Relaxed surfaces of BaTa6O16 (Amm2)

Miller indices refer to the conventional cell with roughly a = 3.9 Å, b = 10.3 Å, c = 15.2 Å. A slab's termination, or an adsorbate's site, needn't be the most stable one. Unless it was free, the lattice is the bulk crystal's, which may come from another functional.

A (001) slab (4 Ba, 64 O and 24 Ta atoms), relaxed in r2SCAN with the first 46 atoms held:
92
Lattice="7.7634 0 0 0 10.2835 0 0 0 30.9243" pbc="T T F"
O 1.941 1.547 12.267
O 5.823 1.547 12.267
O 1.941 8.736 12.267
O 5.823 8.736 12.267
Ta 1.941 5.142 12.522
Ta 5.823 5.142 12.522
O 0 5.142 12.654
O 3.882 5.142 12.654
O 1.941 3.836 14.022
O 5.823 3.836 14.022
O 1.941 6.447 14.022
O 5.823 6.447 14.022
Ta 1.941 1.905 14.179
Ta 5.823 1.905 14.179
O 0 1.962 14.233
O 3.882 1.962 14.233
O 0 8.321 14.233
O 3.882 8.321 14.233
Ta 1.941 8.379 14.179
Ta 5.823 8.379 14.179
O 1.941 0 14.816
O 5.823 0 14.816
Ba 0 5.142 15.462
Ba 3.882 5.142 15.462
O 1.941 2.04 16.258
O 5.823 2.04 16.258
O 1.941 8.244 16.258
O 5.823 8.244 16.258
O 0 0 16.925
Ta 1.941 0 16.862
O 3.882 0 16.925
Ta 5.823 0 16.862
O 1.941 5.142 17.311
O 5.823 5.142 17.311
O 0 3.328 17.707
O 3.882 3.328 17.707
O 0 6.955 17.707
O 3.882 6.955 17.707
Ta 1.941 3.232 17.981
Ta 5.823 3.232 17.981
Ta 1.941 7.052 17.981
Ta 5.823 7.052 17.981
O 1.941 1.26 18.57
O 5.823 1.26 18.57
O 1.941 9.023 18.57
O 5.823 9.023 18.57
Ba 0 0 8.127
O 1.942 3.214 8.806
O 5.822 3.214 8.806
O 1.942 7.07 8.806
O 5.822 7.07 8.806
O 0 5.142 9.132
O 3.882 5.142 9.19
Ta 1.936 5.142 9.413
Ta 5.828 5.142 9.413
O 1.989 0 9.669
O 5.775 0 9.669
O 0 1.739 10.067
O 0 8.544 10.067
Ta 1.973 1.921 10.321
O 3.882 1.877 10.259
Ta 5.79 1.921 10.321
Ta 1.973 8.362 10.321
O 3.882 8.406 10.259
Ta 5.79 8.362 10.321
O 1.91 3.886 11.074
O 5.853 3.886 11.074
O 1.91 6.398 11.074
O 5.853 6.398 11.074
O 1.98 3.659 19.888
O 5.783 3.659 19.888
O 1.98 6.625 19.888
O 5.783 6.625 19.888
Ta 1.9 0 20.116
Ta 5.863 0 20.116
O 0 0 20.174
O 3.882 0 20.263
O 1.965 1.379 21.579
O 5.799 1.379 21.579
O 1.965 8.904 21.579
O 5.799 8.904 21.579
Ta 1.941 3.331 21.689
Ta 5.823 3.331 21.689
Ta 1.941 6.953 21.689
Ta 5.823 6.953 21.689
O 0 3.25 22.075
O 0 7.033 22.075
O 3.882 3.123 22.222
O 3.882 7.161 22.222
O 1.999 5.142 22.378
O 5.764 5.142 22.378
Ba 3.882 0 22.808

A (010) slab (2 Ba, 32 O and 12 Ta atoms), relaxed in r2SCAN with the first 16 atoms held:
46
Lattice="3.8817 0 0 0 15.1243 0 0 0 25.0209" pbc="T T F"
O 1.941 10.671 11.2
O 1.941 13.685 11.245
O 1.941 4.368 11.487
O 0 2.246 11.753
Ta 1.941 2.52 11.85
Ta 1.941 6.28 11.844
O 0 6.335 11.902
O 1.941 8.359 11.979
O 1.941 0.797 13.042
O 0 13.897 13.119
Ta 1.941 10.082 13.171
Ta 1.941 13.842 13.177
O 0 9.808 13.268
O 1.941 11.93 13.534
O 1.941 3.109 13.821
O 1.941 6.123 13.776
O 0 2.029 7.623
O 0 6.19 7.595
O 1.941 8.269 7.87
Ta 1.941 2.449 8.035
O 1.941 4.196 8.026
Ta 1.941 6.501 8.033
O 1.941 13.811 8.624
O 1.941 10.643 8.728
Ta 1.941 12.288 9.682
O 1.941 1.958 9.793
O 1.941 6.707 9.858
O 0 8.85 9.913
Ta 1.941 9.131 9.904
O 0 12.338 9.942
Ba 0 14.965 10.041
Ba 0 7.403 14.979
O 0 1.288 15.108
Ta 1.941 1.569 15.117
O 0 4.776 15.079
O 1.941 9.52 15.227
O 1.941 14.269 15.163
Ta 1.941 4.726 15.339
O 1.941 3.081 16.293
O 1.941 6.249 16.397
Ta 1.941 10.011 16.986
O 1.941 11.758 16.995
Ta 1.941 14.063 16.988
O 1.941 0.707 17.151
O 0 9.591 17.398
O 0 13.752 17.426

A (001) slab (2 Ba, 32 O and 12 Ta atoms), relaxed in r2SCAN with the first 23 atoms held:
46
Lattice="3.8817 0 0 0 10.2835 0 0 0 30.5385" pbc="T T F"
O 1.941 3.836 12.173
O 1.941 6.447 12.173
Ta 1.941 1.905 12.329
Ta 1.941 8.379 12.329
O 0 1.962 12.384
O 0 8.321 12.384
O 1.941 0 12.967
Ba 0 5.142 13.613
O 1.941 2.04 14.409
O 1.941 8.244 14.409
Ta 1.941 0 15.013
O 0 0 15.076
O 1.941 5.142 15.462
O 0 3.328 15.858
O 0 6.955 15.858
Ta 1.941 3.232 16.132
Ta 1.941 7.052 16.132
O 1.941 1.26 16.721
O 1.941 9.023 16.721
O 1.941 3.595 17.98
O 1.941 6.689 17.98
Ta 1.941 0 18.235
O 0 0 18.367
O 1.941 0 8.052
O 0 1.969 8.293
O 0 8.315 8.293
Ta 1.941 1.819 8.719
Ta 1.941 8.464 8.719
O 1.941 3.727 9.195
O 1.941 6.557 9.195
Ta 1.941 5.142 10.44
O 1.941 1.339 10.493
O 1.941 8.944 10.493
O 0 5.142 10.755
O 1.941 1.242 19.839
Ta 1.941 3.191 19.849
Ta 1.941 7.092 19.849
O 1.941 9.041 19.839
O 0 3.069 19.957
O 0 7.215 19.957
O 1.941 5.142 20.382
Ba 0 0 21.06
O 1.941 3.276 21.924
O 1.941 7.008 21.924
Ta 1.941 5.142 22.35
O 0 5.142 22.934

A (011) slab (2 Ba, 32 O and 12 Ta atoms), relaxed in r2SCAN with the first 23 atoms held:
46
Lattice="3.8817 0 0 0 9.1446 0 0 0 32.6542" pbc="T T F"
O 0 2.877 12.278
Ta 1.941 3.158 12.352
Ba 0 0.001 12.515
O 1.941 7.221 12.785
O 1.941 1.53 13.555
O 1.941 4.482 13.692
O 0 6.342 14.454
Ta 1.941 6.264 14.471
O 0 0.838 15.277
Ta 1.941 1.01 15.511
O 1.941 8.059 15.528
O 1.941 2.743 16.25
O 1.941 5.72 16.404
O 1.941 0.388 17.473
Ta 1.941 4.122 17.621
Ta 1.941 7.412 17.554
O 0 7.465 17.59
O 0 4.135 17.699
O 1.941 5.766 18.901
O 1.941 2.906 19.13
Ta 1.941 0.933 19.366
O 0 1.041 19.44
O 1.941 8.116 19.557
O 1.941 2.572 7.897
O 0 0.659 8.693
O 1.941 6.027 8.946
Ta 1.941 1.042 8.985
O 0 4.053 9.052
Ta 1.941 4.136 9.16
O 1.941 2.261 10.403
O 1.941 8.678 10.362
Ta 1.941 6.793 10.763
O 0 6.808 10.916
O 1.941 4.706 11.063
Ba 0 3.605 20.822
O 0 6.404 20.761
Ta 1.941 6.603 20.997
O 1.941 1.408 21.347
O 1.941 4.943 21.967
O 1.941 7.814 22.368
Ta 1.941 0.57 23.033
O 0 0.339 23.233
O 0 3.808 23.396
Ta 1.941 3.972 23.851
O 1.941 2.027 24.203
O 1.941 4.975 25.238

A (013) slab (3 Ba, 48 O and 18 Ta atoms), relaxed in r2SCAN with the first 23 atoms held:
69
Lattice="3.8817 0 0 0 17.1792 0 0 0 28.5946" pbc="T T F"
O 1.941 14.087 12.427
O 0 11.85 12.562
Ta 1.941 12.058 12.766
O 1.941 4.333 13.028
O 1.941 10.048 13.005
Ta 1.941 15.886 13.232
Ta 1.941 2.342 13.294
O 0 15.943 13.35
O 0 2.314 13.369
O 1.941 6.799 13.425
O 1.941 0.539 14.004
O 0 8.594 14.159
Ta 1.941 8.628 14.447
O 1.941 12.546 14.585
Ta 1.941 5.234 14.865
O 0 5.261 14.922
O 1.941 3.136 15.221
O 1.941 15.374 15.153
O 1.941 7.117 15.844
Ba 0 0.001 15.872
O 1.941 9.767 15.947
Ta 1.941 13.708 16.144
O 0 13.784 16.168
O 1.941 6.215 7.585
O 0 4.244 7.81
Ta 1.941 4.3 8.238
O 1.941 9.544 8.404
O 1.941 2.403 8.559
O 0 11.429 8.581
Ta 1.941 7.698 8.743
O 1.941 13.425 8.816
Ta 1.941 11.563 8.902
O 1.941 16.37 8.866
O 0 7.685 8.959
O 0 0.873 9.841
Ta 1.941 0.972 9.835
O 1.941 4.809 10.002
Ta 1.941 14.978 10.054
O 0 14.715 10.303
O 1.941 7.577 10.725
O 1.941 11.374 10.728
Ba 0 9.374 11.309
O 1.941 16.538 11.388
O 1.941 2.041 11.454
O 0 5.841 11.648
Ta 1.941 5.835 11.672
O 1.941 4.872 16.947
O 0 2.691 17.015
Ta 1.941 2.901 17.109
O 1.941 1.014 17.74
O 1.941 15.245 17.655
Ta 1.941 6.684 17.82
O 0 10.461 17.808
Ta 1.941 10.615 17.841
O 1.941 12.613 17.824
O 0 6.676 18.072
O 1.941 8.501 18.286
O 1.941 3.199 19.076
Ta 1.941 14.56 19.3
O 0 14.151 19.628
O 0 0.933 19.712
O 1.941 5.778 19.727
O 1.941 10.503 19.731
Ta 1.941 1.016 19.758
Ba 0 8.859 20
O 1.941 16.229 20.139
Ta 1.941 4.135 20.695
O 0 4.342 21.22
O 1.941 2.205 21.265

A (031) slab (8 Ba, 128 O and 48 Ta atoms), relaxed in r2SCAN with the first 78 atoms held:
184
Lattice="7.7634 0 0 0 23.2619 0 0 0 29.1722" pbc="T T F"
Ta 1.941 2.503 12.269
Ta 5.823 2.503 12.269
O 0 2.565 12.283
O 3.882 2.565 12.283
Ta 1.941 11.392 12.325
Ta 5.823 11.392 12.325
O 0 11.103 12.359
O 3.882 11.103 12.359
O 0 18.813 12.553
O 3.882 18.813 12.553
Ta 1.941 19.059 12.708
Ta 5.823 19.059 12.708
O 1.941 20.942 12.762
O 5.823 20.942 12.762
Ta 1.941 5.646 12.982
Ta 5.823 5.646 12.982
O 0 5.774 13.011
O 3.882 5.774 13.011
O 1.941 13.114 13.088
O 5.823 13.114 13.088
O 0 15.123 13.117
O 3.882 15.123 13.117
Ta 1.941 15.057 13.162
Ta 5.823 15.057 13.162
O 1.941 17.115 13.49
O 5.823 17.115 13.49
Ta 1.941 22.727 13.534
Ta 5.823 22.727 13.534
Ba 0 8.513 13.631
Ba 3.882 8.513 13.631
O 0 22.767 13.602
O 3.882 22.767 13.602
O 1.941 3.89 13.876
O 5.823 3.89 13.876
O 1.941 10.316 14.04
O 5.823 10.316 14.04
O 1.941 1.463 14.125
O 5.823 1.463 14.125
O 1.941 6.82 14.586
O 5.823 6.82 14.586
O 1.941 19.197 14.761
O 5.823 19.197 14.761
O 1.941 15.258 15.16
O 5.823 15.258 15.16
O 1.941 22.147 15.383
O 5.823 22.147 15.383
O 0 17.315 15.626
Ta 1.941 17.253 15.612
O 3.882 17.315 15.626
Ta 5.823 17.253 15.612
O 0 2.591 15.702
O 3.882 2.591 15.702
Ta 1.941 2.88 15.668
Ta 5.823 2.88 15.668
O 0 10.301 15.896
O 3.882 10.301 15.896
Ta 1.941 10.547 16.051
Ta 5.823 10.547 16.051
O 1.941 12.43 16.105
O 5.823 12.43 16.105
Ta 1.941 20.396 16.325
Ta 5.823 20.396 16.325
O 1.941 4.602 16.431
O 5.823 4.602 16.431
O 0 20.524 16.354
O 3.882 20.524 16.354
Ta 1.941 6.545 16.505
Ta 5.823 6.545 16.505
O 0 6.612 16.46
O 3.882 6.612 16.46
O 1.941 8.603 16.833
O 5.823 8.603 16.833
Ta 1.941 14.215 16.877
Ta 5.823 14.215 16.877
O 0 14.256 16.945
O 3.882 14.256 16.945
Ba 0 0.001 16.974
Ba 3.882 0.001 16.974
O 5.823 0.93 7.746
O 1.941 12.706 8.067
O 5.823 12.695 8.07
O 1.941 9.137 8.445
O 5.823 9.125 8.451
O 0.005 19.599 8.533
O 3.877 19.599 8.533
O 5.823 15.847 8.679
O 1.941 15.858 8.682
O 0 10.963 8.935
O 3.881 10.963 8.935
O 0.015 4.059 8.993
O 3.866 4.059 8.993
Ta 5.823 19.897 9.027
Ta 1.941 11.03 9.064
Ta 5.823 11.012 9.072
Ta 1.941 19.85 9.052
O 1.941 6.121 9.233
O 5.823 6.097 9.242
O 0.11 0.24 9.441
O 3.772 0.24 9.441
Ta 5.823 0.519 9.42
Ta 5.823 4.317 9.432
Ta 1.941 4.357 9.439
Ta 1.941 14.119 9.356
Ta 5.823 14.107 9.354
O 5.823 21.602 9.452
O 0.001 14.154 9.638
O 3.881 14.154 9.638
O 1.941 21.528 9.588
Ta 1.941 0.403 9.894
Ta 1.941 8.09 9.999
Ta 5.823 8.066 10.002
O 1.941 2.279 10.103
O 5.823 2.32 10.146
O 0.002 7.85 10.093
O 3.88 7.85 10.093
Ba 3.888 16.66 10.299
Ba 7.757 16.66 10.299
O 1.941 12.338 10.574
O 5.823 12.336 10.577
O 1.941 18.908 10.601
O 5.823 18.983 10.597
O 1.941 9.839 10.9
O 5.823 9.837 10.896
O 1.941 15.238 11.242
O 5.823 15.233 11.244
O 5.823 4.408 11.339
O 1.941 4.376 11.35
O 1.941 0.443 11.764
O 5.823 0.519 11.811
O 1.941 7.221 11.912
O 5.823 7.237 11.922
O 1.941 18.705 17.159
O 5.823 18.701 17.161
O 1.941 1.774 17.316
O 5.823 1.765 17.319
O 1.941 16.262 17.454
O 5.823 16.259 17.453
O 1.941 21.569 18.015
O 5.823 21.556 18.019
O 1.941 10.745 18.136
O 5.823 10.713 18.071
O 1.941 6.234 18.46
O 5.823 6.372 18.506
O 1.941 13.579 18.715
O 5.823 13.625 18.757
O 0 8.641 18.938
O 3.881 8.641 18.938
O -0.001 17.67 18.907
O 3.882 17.67 18.907
Ta 1.941 17.739 19.045
Ta 5.823 17.698 19.043
O 3.883 1.849 19.073
O 7.762 1.849 19.073
Ta 1.941 8.953 19.065
Ta 5.823 8.675 19.178
Ta 1.941 1.977 19.31
Ta 5.823 1.952 19.298
Ta 5.823 11.747 19.593
O 1.941 19.549 19.872
O 5.823 19.529 19.872
Ta 1.941 21.444 19.879
Ta 5.823 21.412 19.879
O 5.823 0.2 20.042
Ta 1.941 12.024 20.012
O 1.941 0.204 20.059
O 1.941 3.602 20.148
O 5.823 3.614 20.119
O 4.007 12.147 20.061
O 7.638 12.147 20.061
Ta 5.823 5.684 20.23
Ta 1.941 5.779 20.231
Ba 0.046 14.877 20.204
Ba 3.836 14.877 20.204
O 3.883 21.5 20.282
O 7.762 21.5 20.282
O 1.941 16.537 20.422
O 5.823 16.488 20.418
O 5.823 10.063 20.49
O 1.941 10.179 20.534
O 3.893 5.517 20.604
O 7.752 5.517 20.604
O 1.941 7.558 20.645
O 5.823 7.498 20.741
O 1.941 13.227 21.361
